Relaxed structures from a DFT study of interstitial H near the interface of SiO2 on the polar faces of 4H-SiC (model 3)

They can include metastable forms and reference structures, such as a clean host or a free molecule. Learned potentials proposed many of the starting structures, and made any amorphous part.

A periodic cell (C91H9O62Si119, charge +1), relaxed in HSE06:
281
Lattice="11.0972 0 0 -0.4268 11.089 0 -0.2774 0.1456 26.3739" pbc="T T T"
C 4.128 4.504 0.602
C 3.284 7.494 0.586
C 0.048 0.064 0.747
C 8.043 0.798 0.669
C 5.038 1.536 0.699
C 1.966 2.192 0.745
C 10.139 3.023 0.728
C 7.143 3.775 0.674
C 1.163 5.231 0.745
C 5.517 9.655 0.678
C 9.306 5.979 0.789
C 6.321 6.72 0.76
C 0.344 8.183 0.791
C 8.522 8.989 0.81
C 2.421 10.422 0.83
Si 3.722 2.761 1.229
Si 9.782 1.273 1.267
Si 6.748 2.037 1.3
Si 0.736 3.507 1.332
Si 8.857 4.254 1.312
Si 5.856 4.991 1.294
Si 2.875 5.75 1.258
Si 8.038 7.215 1.342
Si 5.019 7.951 1.294
Si 4.197 10.893 1.274
Si -0.096 6.466 1.363
Si 2.039 8.668 1.367
Si 10.239 9.456 1.4
Si 7.186 10.192 1.359
Si 1.635 0.553 1.617
C 9.742 1.284 3.194
C 6.739 2.031 3.193
C 3.732 2.77 3.16
C 0.758 3.508 3.227
C 8.866 4.248 3.209
C 5.868 4.99 3.188
C 2.895 5.74 3.174
C -0.087 6.469 3.248
C 8.027 7.226 3.228
C 5.019 7.95 3.194
C 7.178 10.171 3.234
C 4.179 10.896 3.193
C 2.05 8.676 3.257
C 10.188 9.435 3.28
C 1.626 0.552 3.409
Si 6.313 0.305 3.829
Si 8.454 2.519 3.818
Si 5.448 3.266 3.801
Si 2.469 4.012 3.815
Si 10.576 4.746 3.848
Si 7.586 5.485 3.824
Si 4.593 6.225 3.819
Si 6.733 8.441 3.836
Si 3.753 9.177 3.848
Si 3.356 1.057 3.872
Si 0.323 1.802 3.895
Si 1.621 6.953 3.861
Si 9.736 7.706 3.869
Si 0.779 9.895 3.936
Si 8.891 10.661 3.861
C 6.316 0.303 5.728
C 8.458 2.523 5.72
C 5.457 3.266 5.707
C 2.475 4.011 5.725
C 10.587 4.75 5.746
C 7.589 5.484 5.725
C 4.597 6.226 5.72
C 6.732 8.436 5.733
C 3.751 9.179 5.748
C 3.343 1.054 5.764
C 0.336 1.797 5.779
C 1.624 6.96 5.758
C 9.732 7.704 5.763
C 0.774 9.91 5.813
C 8.881 10.656 5.756
Si 6.748 2.034 6.303
Si 3.753 2.786 6.34
Si 8.879 4.256 6.338
Si 5.877 4.996 6.331
Si 1.624 0.562 6.391
Si 9.729 1.292 6.366
Si 0.77 3.524 6.37
Si 2.9 5.731 6.364
Si -0.083 6.475 6.376
Si 8.02 7.21 6.353
Si 5.026 7.943 6.358
Si 2.052 8.677 6.398
Si 10.155 9.423 6.4
Si 7.17 10.154 6.353
Si 4.186 10.896 6.353
C 9.735 1.288 8.245
C 6.77 2.037 8.201
C 3.761 2.776 8.24
C 8.889 4.261 8.223
C 5.871 4.996 8.223
C 8.024 7.212 8.24
C 7.169 10.146 8.246
C 1.621 0.565 8.294
C 0.777 3.525 8.265
C 2.895 5.729 8.261
C -0.076 6.486 8.27
C 5.019 7.941 8.252
C 2.05 8.684 8.292
C 10.157 9.429 8.294
C 4.185 10.898 8.252
Si 5.076 1.543 8.712
Si 8.037 0.78 8.837
Si 7.176 3.782 8.806
Si 11.002 0.064 8.919
Si 2.046 2.296 8.905
Si 10.159 3.013 8.859
Si 4.166 4.5 8.88
Si 1.19 5.252 8.905
Si 9.312 5.993 8.866
Si 6.319 6.724 8.854
Si 3.317 7.445 8.915
Si 0.339 8.206 8.937
Si 8.456 8.921 8.908
Si 5.462 9.657 8.875
Si 2.466 10.407 8.907
H 4.001 1.507 10.172
C 7.985 0.78 10.707
C 10.147 3.001 10.738
C 7.154 3.77 10.668
C 6.321 6.725 10.733
C 10.98 0.077 10.83
C 4.922 1.514 10.781
C 2.055 2.306 10.834
C 4.145 4.502 10.781
C 1.175 5.253 10.805
C 9.318 5.994 10.75
C 3.298 7.443 10.826
C 8.457 8.916 10.822
C 5.445 9.649 10.763
C 2.454 10.413 10.808
C 0.335 8.219 10.857
Si 6.738 2.054 11.236
Si 8.883 4.26 11.29
Si 5.875 5.005 11.295
Si 1.599 0.569 11.442
Si 9.661 1.305 11.412
Si 0.729 3.533 11.406
Si 8.025 7.168 11.426
Si 5.024 7.916 11.386
Si 7.155 10.142 11.376
Si 4.163 10.829 11.432
Si 2.862 5.722 11.478
Si -0.09 6.489 11.457
Si 2.042 8.699 11.491
Si 10.149 9.447 11.508
Si 3.717 2.865 11.566
C 6.673 2.006 13.035
C 8.898 4.264 13.107
C 5.849 4.999 13.105
C 7.135 10.12 13.245
C 1.597 0.605 13.318
C 9.594 1.313 13.33
C 0.698 3.534 13.284
C 8.023 7.115 13.349
C 5.023 7.889 13.256
C 4.182 10.885 13.291
C 2.856 5.69 13.436
C -0.069 6.501 13.373
C 2.075 8.735 13.424
C 3.783 2.805 13.485
C 10.15 9.475 13.463
Si 6.322 0.341 13.758
Si 0.222 1.812 13.832
Si 8.265 2.662 13.813
Si 6.737 8.36 13.832
Si 3.345 1.031 13.93
Si 5.644 3.319 13.878
Si 10.499 4.776 13.882
Si 7.531 5.272 13.86
Si 4.628 6.15 13.861
Si 1.639 7.012 14.038
Si 9.708 7.697 14.004
Si 3.849 9.158 13.973
Si 8.772 10.672 13.984
Si 2.362 3.938 14.061
Si 0.798 10.006 14.065
C 7.156 3.721 15.068
O 6.472 0.599 15.36
O 0.064 1.881 15.438
O 3.407 0.854 15.545
O 10.185 4.85 15.505
O 4.868 5.939 15.463
H 9.689 7.671 15.485
O 6.711 8.264 15.452
O 4.231 9.139 15.592
O 8.456 10.689 15.612
O 2.015 3.648 15.676
O 1.76 7.218 15.668
O 1.003 10.261 15.703
H 7.173 3.696 16.151
Si 7.116 11.122 16.438
Si 0.975 2.657 16.518
Si 5.56 8.748 16.483
Si 2.378 0.181 16.599
Si 10.496 4.904 17.096
Si 4.72 6.05 17.063
Si 1.861 6.769 17.225
O 6.296 9.97 17.246
O 1.671 1.458 17.324
O 7.92 1.21 17.45
O -0.042 3.438 17.496
O 0.599 5.863 17.476
O 3.182 5.895 17.462
O 5.233 7.532 17.489
O 5.509 4.857 17.781
O 2.704 10.549 17.811
O 9.323 5.531 18.015
O 1.822 7.855 18.416
Si 7.617 1.671 18.949
O 7.049 3.181 18.983
Si 5.738 4.102 19.192
Si 9.624 6.293 19.446
O 10.516 7.662 19.424
Si 2.585 10.544 19.429
O 4.483 3.176 19.616
O 6.545 0.688 19.67
Si 0.916 8.228 19.723
O 9.012 1.602 19.765
O 1.166 9.836 19.837
O 3.842 9.631 19.906
O 8.177 6.71 19.999
O 3.071 0.952 20.056
O 6.003 5.222 20.318
O 10.407 5.189 20.349
O 5.871 7.869 20.507
Si 3.86 2.19 20.753
Si 6.777 6.562 20.779
Si 4.782 8.947 21.03
O 1.367 7.631 21.168
Si 6.294 0.609 21.282
Si 9.072 1.683 21.372
O 5.041 1.548 21.655
O 2.945 3.068 21.744
O 5.598 10.168 21.731
O 9.451 3.175 21.805
Si 10.368 4.494 21.807
O 10.132 0.647 21.998
O 7.618 1.244 21.961
O 3.813 8.158 22.041
O 2.812 5.718 22.091
Si 2.479 7.291 22.295
O 0.715 4.16 22.417
O 7.118 6.381 22.353
Si 2.313 4.27 22.611
O 9.645 5.54 22.78
O 8.773 9.634 23.27
Si 8.259 5.994 23.419
Si 9.515 11.063 23.444
O 2.035 7.607 23.86
O -0.114 11.05 24.117
O 2.716 4.201 24.196
O 8.673 7.275 24.293
Si 8.082 8.741 24.425
O 9.034 0.827 24.464
O 7.762 4.925 24.494
O 6.476 8.637 24.534
O 5.282 4.127 24.615
O 7.156 2.439 24.668
O 3.981 9.114 24.692
O 5.964 11.116 24.677
O 4.091 6.41 24.765
Si 3.185 7.737 25.046
Si 3.922 4.827 25.101
Si 7.602 1 25.188
Si 6.764 3.884 25.192
Si 5.401 9.683 25.194
Si 0.835 0.409 25.564
O 1.376 1.978 25.721
O 8.569 9.416 25.803
O 1.755 10.566 25.798
H 4.768 1.663 25.975
H 9.897 3.192 26.004
H 0.832 5.368 26.021
H 6.062 6.869 26.039
H 9.058 6.147 26.074
H 0.067 8.34 26.068

A periodic cell (C91H9O62Si119, net moment 1 μB), relaxed in HSE06:
281
Lattice="11.0972 0 0 -0.4268 11.089 0 -0.2774 0.1456 26.3739" pbc="T T T"
C 4.115 4.497 0.604
C 3.271 7.488 0.587
C 0.035 0.057 0.749
C 8.029 0.792 0.673
C 5.025 1.529 0.701
C 1.953 2.185 0.747
C 10.126 3.016 0.73
C 7.13 3.768 0.677
C 1.149 5.224 0.746
C 5.505 9.648 0.68
C 9.293 5.972 0.792
C 6.308 6.713 0.762
C 0.33 8.176 0.793
C 8.509 8.983 0.814
C 2.408 10.415 0.831
Si 3.709 2.754 1.237
Si 9.769 1.267 1.277
Si 6.734 2.03 1.309
Si 0.723 3.5 1.339
Si 8.845 4.246 1.32
Si 5.843 4.985 1.302
Si 2.861 5.743 1.264
Si 8.025 7.208 1.348
Si 5.007 7.944 1.301
Si 4.183 10.887 1.281
Si -0.109 6.459 1.369
Si 2.026 8.662 1.373
Si 10.226 9.449 1.408
Si 7.173 10.185 1.367
Si 1.622 0.547 1.621
C 9.728 1.278 3.198
C 6.725 2.024 3.196
C 3.719 2.763 3.162
C 0.744 3.501 3.228
C 8.852 4.239 3.212
C 5.855 4.983 3.19
C 2.882 5.734 3.173
C 8.014 7.219 3.229
C 5.006 7.944 3.195
C 7.164 10.164 3.237
C 4.166 10.889 3.194
C -0.1 6.462 3.25
C 2.038 8.669 3.258
C 10.175 9.429 3.283
C 1.612 0.545 3.41
Si 6.299 0.299 3.841
Si 8.438 2.512 3.831
Si 5.434 3.258 3.813
Si 2.455 4.005 3.822
Si 7.574 5.477 3.831
Si 4.58 6.218 3.825
Si 6.72 8.434 3.845
Si 3.343 1.049 3.88
Si 0.309 1.796 3.903
Si 10.562 4.739 3.857
Si 1.609 6.947 3.867
Si 9.724 7.699 3.876
Si 3.741 9.171 3.857
Si 0.766 9.888 3.942
Si 8.877 10.655 3.87
C 6.3 0.294 5.732
C 8.438 2.514 5.726
C 5.441 3.258 5.711
C 2.46 4.005 5.722
C 10.572 4.742 5.749
C 7.579 5.478 5.724
C 4.584 6.22 5.719
C 6.72 8.429 5.737
C 3.329 1.045 5.762
C 0.321 1.79 5.781
C 1.611 6.953 5.758
C 9.72 7.697 5.765
C 3.739 9.176 5.751
C 0.761 9.902 5.814
C 8.868 10.649 5.76
Si 6.725 2.022 6.335
Si 8.863 4.245 6.35
Si 5.866 4.989 6.333
Si 1.611 0.555 6.398
Si 9.713 1.287 6.377
Si 3.737 2.775 6.352
Si 0.757 3.517 6.378
Si 2.888 5.723 6.369
Si -0.095 6.467 6.382
Si 8.008 7.202 6.36
Si 5.013 7.938 6.364
Si 2.041 8.671 6.405
Si 10.143 9.417 6.407
Si 7.156 10.15 6.364
Si 4.172 10.896 6.377
C 6.734 2.009 8.209
C 3.712 2.768 8.223
C 8.872 4.25 8.23
C 5.869 5.005 8.21
C 8.017 7.206 8.243
C 1.605 0.553 8.291
C 9.72 1.281 8.251
C 0.76 3.517 8.267
C 2.885 5.725 8.259
C -0.088 6.477 8.271
C 5.009 7.938 8.252
C 2.037 8.676 8.292
C 10.146 9.421 8.296
C 7.158 10.139 8.25
C 4.164 10.895 8.258
Si 7.149 3.753 8.821
Si 10.991 0.058 8.923
Si 8.013 0.78 8.85
Si 5.005 1.55 8.859
Si 2.035 2.283 8.909
Si 10.146 3.006 8.865
Si 4.162 4.481 8.876
Si 1.183 5.242 8.904
Si 9.301 5.98 8.87
Si 6.311 6.72 8.855
Si 3.308 7.439 8.915
Si 0.331 8.198 8.938
Si 8.445 8.916 8.912
Si 5.445 9.661 8.876
Si 2.46 10.404 8.909
H 5.421 3.26 9.637
C 8.006 0.769 10.723
C 10.151 2.994 10.743
C 7.169 3.759 10.695
C 6.319 6.72 10.734
C -0.113 0.068 10.832
C 4.992 1.531 10.756
C 2.045 2.292 10.818
C 4.139 4.498 10.782
C 1.175 5.246 10.803
C 9.32 5.988 10.755
C 3.298 7.437 10.824
C 8.457 8.907 10.824
C 5.443 9.651 10.76
C 2.454 10.409 10.803
C 0.337 8.214 10.857
Si 6.728 2.018 11.277
Si 8.891 4.253 11.3
Si 5.876 4.996 11.301
Si 1.607 0.563 11.429
Si 9.668 1.296 11.416
Si 0.74 3.52 11.401
Si 8.025 7.161 11.424
Si 5.024 7.921 11.379
Si 7.156 10.139 11.375
Si 4.17 10.886 11.386
Si 3.756 2.782 11.471
Si 2.865 5.712 11.472
Si -0.086 6.484 11.454
Si 2.05 8.701 11.485
Si 10.15 9.442 11.505
C 6.719 2.001 13.083
C 8.912 4.262 13.12
C 5.858 4.996 13.112
C 7.142 10.115 13.248
C 1.608 0.599 13.311
C 9.611 1.309 13.34
C 0.71 3.528 13.28
C 8.03 7.112 13.348
C 5.03 7.887 13.252
C 4.192 10.888 13.268
C 3.797 2.79 13.444
C 2.863 5.686 13.43
C -0.06 6.498 13.372
C 2.084 8.731 13.42
C 10.157 9.469 13.464
Si 6.328 0.337 13.762
Si 0.24 1.805 13.827
Si 8.285 2.663 13.843
Si 6.743 8.356 13.826
Si 3.362 1.03 13.91
Si 5.653 3.309 13.874
Si 10.516 4.771 13.878
Si 7.539 5.271 13.864
Si 4.633 6.146 13.852
Si 2.388 3.922 14.031
Si 1.65 7.007 14.029
Si 9.715 7.692 13.999
Si 3.859 9.166 13.954
Si 8.78 10.669 13.983
Si 0.808 10.004 14.056
C 7.167 3.738 15.085
O 6.455 0.559 15.376
O 0.089 1.879 15.438
O 6.714 8.253 15.45
O 3.421 0.848 15.531
O 10.212 4.846 15.508
O 4.856 5.941 15.462
H 9.696 7.663 15.481
O 4.238 9.141 15.582
O 8.462 10.682 15.616
O 2.047 3.644 15.661
O 1.766 7.209 15.666
O 1.012 10.257 15.7
H 7.171 3.732 16.17
Si 7.116 11.101 16.437
Si 1.009 2.659 16.504
Si 5.561 8.741 16.474
Si 2.393 0.179 16.583
Si 10.516 4.896 17.093
Si 4.714 6.048 17.057
Si 1.864 6.769 17.22
O 1.699 1.459 17.319
O 6.31 9.946 17.258
O 7.916 1.193 17.453
O 0.001 3.44 17.496
O 0.596 5.878 17.494
O 3.18 5.891 17.475
O 5.227 7.529 17.487
O 5.504 4.856 17.781
O 2.711 10.545 17.805
O 9.332 5.505 18.02
O 1.827 7.859 18.413
Si 7.609 1.661 18.945
O 7.041 3.171 18.983
Si 5.734 4.098 19.186
Si 9.629 6.282 19.44
O 10.517 7.654 19.426
Si 2.583 10.54 19.418
O 4.478 3.174 19.62
O 6.536 0.682 19.674
Si 0.918 8.225 19.716
O 9.001 1.595 19.769
O 1.164 9.835 19.833
O 3.836 9.626 19.909
O 8.179 6.701 19.992
O 3.068 0.946 20.054
O 6.003 5.216 20.317
O 10.407 5.186 20.361
O 5.875 7.866 20.505
Si 3.853 2.185 20.751
Si 6.779 6.556 20.771
Si 4.78 8.939 21.027
O 1.368 7.632 21.165
Si 6.285 0.603 21.283
Si 9.061 1.678 21.375
O 5.032 1.542 21.657
O 2.936 3.061 21.743
O 5.592 10.162 21.732
O 9.442 3.169 21.807
Si 10.362 4.488 21.814
O 10.12 0.641 22.002
O 7.607 1.241 21.964
O 3.816 8.143 22.038
O 2.8 5.709 22.09
O 7.12 6.376 22.347
Si 2.476 7.285 22.294
O 0.707 4.148 22.424
Si 2.306 4.261 22.614
O 9.64 5.529 22.792
O 8.761 9.628 23.272
Si 8.25 5.987 23.422
Si 9.502 11.057 23.45
O 2.03 7.603 23.856
O -0.127 11.046 24.12
O 2.709 4.193 24.197
O 8.662 7.27 24.293
Si 8.068 8.735 24.428
O 9.018 0.821 24.465
O 7.745 4.918 24.492
O 6.463 8.631 24.532
O 5.27 4.12 24.617
O 7.145 2.433 24.67
O 3.971 9.107 24.692
O 5.953 11.109 24.678
O 4.077 6.401 24.764
Si 3.912 4.82 25.109
Si 3.175 7.731 25.051
Si 7.588 0.994 25.196
Si 6.751 3.877 25.199
Si 5.39 9.677 25.201
Si 0.821 0.402 25.571
O 1.363 1.972 25.722
O 8.553 9.411 25.804
O 1.741 10.56 25.798
H 4.755 1.657 25.977
H 9.883 3.183 26.007
H 0.817 5.361 26.022
H 6.05 6.861 26.041
H 9.046 6.137 26.077
H 0.052 8.333 26.071

A periodic cell (C91H9O62Si119, net moment 1 μB), relaxed in HSE06:
281
Lattice="11.0972 0 0 -0.4268 11.089 0 -0.2774 0.1456 26.3739" pbc="T T T"
C 4.124 4.505 0.597
C 3.28 7.494 0.581
C 0.042 0.062 0.736
C 8.038 0.798 0.662
C 5.034 1.535 0.691
C 1.961 2.191 0.737
C 10.134 3.022 0.721
C 7.138 3.774 0.668
C 1.159 5.231 0.74
C 6.32 6.721 0.749
C 5.514 9.655 0.67
C 9.303 5.979 0.784
C 0.339 8.181 0.786
C 8.52 8.988 0.804
C 2.416 10.421 0.821
Si 3.717 2.76 1.227
Si 9.778 1.272 1.265
Si 6.742 2.037 1.299
Si 0.731 3.506 1.329
Si 8.854 4.254 1.31
Si 5.853 4.994 1.29
Si 2.871 5.751 1.258
Si 8.036 7.215 1.341
Si 5.018 7.95 1.292
Si 4.192 10.893 1.271
Si -0.099 6.466 1.364
Si 2.034 8.668 1.365
Si 10.236 9.455 1.401
Si 7.184 10.19 1.354
Si 1.628 0.552 1.609
C 9.739 1.282 3.186
C 6.736 2.031 3.184
C 3.727 2.772 3.151
C 0.751 3.507 3.219
C 8.862 4.249 3.202
C 5.866 4.994 3.176
C 2.891 5.742 3.167
C -0.09 6.469 3.246
C 8.024 7.225 3.224
C 5.017 7.949 3.186
C 2.045 8.675 3.249
C 7.177 10.167 3.222
C 4.175 10.895 3.183
C 10.184 9.434 3.277
C 1.616 0.55 3.395
Si 6.313 0.302 3.822
Si 8.453 2.52 3.816
Si 5.445 3.271 3.795
Si 2.462 4.014 3.812
Si 7.582 5.484 3.825
Si 4.591 6.225 3.82
Si 6.73 8.44 3.837
Si 3.749 9.173 3.844
Si 3.346 1.055 3.863
Si 0.318 1.802 3.895
Si 10.572 4.745 3.851
Si 1.618 6.954 3.863
Si 9.733 7.705 3.872
Si 0.775 9.895 3.936
Si 8.887 10.661 3.861
C 6.324 0.29 5.706
C 3.32 1.049 5.739
C 8.459 2.523 5.704
C 5.456 3.281 5.685
C 2.466 4.016 5.708
C 10.582 4.75 5.745
C 7.587 5.484 5.723
C 4.595 6.227 5.719
C 6.73 8.434 5.732
C 3.747 9.174 5.731
C 0.33 1.797 5.776
C 1.621 6.961 5.757
C 9.728 7.704 5.762
C 0.77 9.909 5.81
C 8.88 10.655 5.754
Si 6.736 2.031 6.297
Si 3.754 2.78 6.323
Si 8.873 4.251 6.341
Si 5.874 4.995 6.334
Si 4.182 10.906 6.336
Si 1.619 0.562 6.392
Si 9.723 1.295 6.369
Si 0.77 3.523 6.373
Si 2.897 5.728 6.365
Si -0.085 6.474 6.379
Si 8.016 7.208 6.357
Si 5.021 7.947 6.36
Si 2.053 8.68 6.399
Si 10.153 9.424 6.403
Si 7.167 10.154 6.354
C 9.735 1.287 8.248
Si 5.054 1.542 8.237
C 6.809 2.048 8.194
C 3.716 2.81 8.22
C 8.885 4.262 8.226
C 5.869 4.99 8.228
C 8.021 7.212 8.242
C 7.164 10.15 8.249
C 4.165 10.853 8.235
C 1.622 0.566 8.295
C 0.773 3.523 8.267
C 2.893 5.733 8.261
C -0.079 6.486 8.271
C 5.019 7.941 8.254
C 2.045 8.686 8.293
C 10.154 9.43 8.295
Si 7.173 3.772 8.824
Si -0.094 0.068 8.922
Si 8.031 0.787 8.853
Si 2.05 2.295 8.92
Si 10.156 3.013 8.863
Si 4.159 4.497 8.89
Si 1.19 5.249 8.905
Si 9.31 5.991 8.868
Si 6.314 6.72 8.858
Si 3.314 7.448 8.916
Si 0.339 8.206 8.937
Si 8.451 8.925 8.911
Si 5.454 9.663 8.884
Si 2.468 10.41 8.916
H 4.538 1.583 9.975
C 7.997 0.78 10.724
C 10.149 3.003 10.744
C 7.158 3.765 10.687
C 6.317 6.725 10.738
C -0.112 0.078 10.835
C 2.051 2.304 10.839
C 4.142 4.494 10.791
C 1.176 5.253 10.807
C 9.319 5.994 10.753
C 3.298 7.444 10.829
C 8.456 8.916 10.825
C 5.438 9.664 10.774
C 2.455 10.416 10.816
C 0.337 8.221 10.858
C 4.951 1.546 10.978
Si 6.724 2.038 11.278
Si 8.881 4.257 11.296
Si 5.873 4.996 11.301
Si 1.607 0.573 11.442
Si 9.665 1.305 11.417
Si 0.736 3.53 11.409
Si 8.024 7.169 11.424
Si 5.023 7.927 11.388
Si 7.154 10.149 11.381
Si 2.868 5.716 11.476
Si -0.088 6.49 11.454
Si 2.047 8.704 11.493
Si 10.15 9.45 11.506
Si 4.156 10.866 11.457
Si 3.725 2.828 11.575
C 6.714 2.009 13.092
C 8.906 4.268 13.117
C 5.855 4.999 13.115
C 1.607 0.607 13.325
C 9.608 1.316 13.341
C 0.706 3.537 13.293
C 8.027 7.119 13.348
C 5.027 7.891 13.263
C 7.141 10.122 13.255
C 4.185 10.877 13.326
C 2.858 5.694 13.441
C -0.066 6.504 13.371
C 2.079 8.735 13.434
C 3.782 2.816 13.519
C 10.155 9.476 13.464
Si 6.328 0.342 13.779
Si 0.234 1.813 13.835
Si 8.283 2.671 13.848
Si 6.742 8.362 13.831
Si 3.354 1.038 13.947
Si 5.655 3.32 13.898
Si 10.508 4.78 13.88
Si 7.538 5.279 13.865
Si 4.631 6.15 13.86
Si 1.64 7.012 14.036
Si 9.713 7.7 14
Si 3.854 9.158 13.989
Si 8.779 10.675 13.986
Si 2.37 3.941 14.075
Si 0.803 10.009 14.065
C 7.173 3.75 15.094
O 6.461 0.566 15.391
O 0.073 1.879 15.444
O 10.205 4.865 15.51
O 4.857 5.943 15.468
H 9.694 7.672 15.481
O 6.72 8.258 15.455
O 3.401 0.861 15.567
O 4.233 9.115 15.617
O 8.466 10.685 15.62
O 2.004 3.666 15.698
O 1.742 7.204 15.675
O 0.997 10.261 15.711
H 7.182 3.748 16.179
Si 7.123 11.102 16.447
Si 0.972 2.661 16.525
Si 5.573 8.734 16.491
Si 2.365 0.185 16.606
Si 10.502 4.905 17.098
Si 4.719 6.048 17.064
Si 1.856 6.768 17.229
O 1.661 1.461 17.342
O 6.319 9.945 17.268
O 7.924 1.194 17.46
O -0.055 3.434 17.504
O 0.605 5.853 17.515
O 3.185 5.91 17.482
O 5.258 7.517 17.504
O 5.495 4.842 17.781
O 2.689 10.55 17.822
O 9.321 5.534 18.013
O 1.811 7.864 18.416
Si 7.612 1.665 18.95
O 7.042 3.174 18.989
Si 5.731 4.095 19.19
Si 9.62 6.292 19.442
O 10.507 7.664 19.435
Si 2.575 10.543 19.434
O 4.477 3.17 19.626
O 6.539 0.685 19.677
Si 0.91 8.227 19.725
O 9.005 1.602 19.771
O 3.834 9.632 19.912
O 1.159 9.835 19.854
O 8.171 6.708 19.997
O 3.062 0.948 20.071
O 5.997 5.22 20.315
O 10.398 5.187 20.351
O 5.867 7.869 20.505
Si 3.854 2.186 20.762
Si 6.771 6.559 20.773
Si 4.777 8.944 21.03
O 1.363 7.625 21.169
Si 6.289 0.605 21.287
Si 9.065 1.682 21.376
O 5.035 1.543 21.664
O 5.593 10.164 21.734
O 2.938 3.063 21.752
O 9.445 3.173 21.81
Si 10.361 4.494 21.808
O 10.128 0.645 21.995
O 7.612 1.242 21.966
O 3.81 8.151 22.039
O 2.807 5.713 22.09
O 7.112 6.379 22.347
Si 2.475 7.287 22.296
O 0.709 4.16 22.417
Si 2.307 4.268 22.616
O 9.638 5.538 22.78
O 8.77 9.631 23.262
Si 8.25 5.993 23.416
Si 9.511 11.06 23.443
O 2.031 7.604 23.858
O -0.117 11.048 24.109
O 2.709 4.202 24.198
O 8.666 7.275 24.285
Si 8.076 8.741 24.419
O 9.027 0.824 24.456
O 7.749 4.924 24.487
O 6.471 8.64 24.522
O 5.274 4.122 24.61
O 7.155 2.439 24.659
O 3.978 9.112 24.683
O 5.96 11.116 24.669
O 4.086 6.408 24.756
Si 3.183 7.736 25.047
Si 3.918 4.827 25.104
Si 7.596 1 25.186
Si 6.756 3.882 25.191
Si 5.397 9.684 25.192
Si 0.83 0.406 25.56
O 1.371 1.976 25.711
O 8.566 9.414 25.794
O 1.751 10.564 25.788
H 4.763 1.663 25.967
H 9.891 3.191 25.997
H 0.826 5.371 26.017
H 6.064 6.872 26.029
H 9.059 6.148 26.069
H 0.059 8.337 26.063
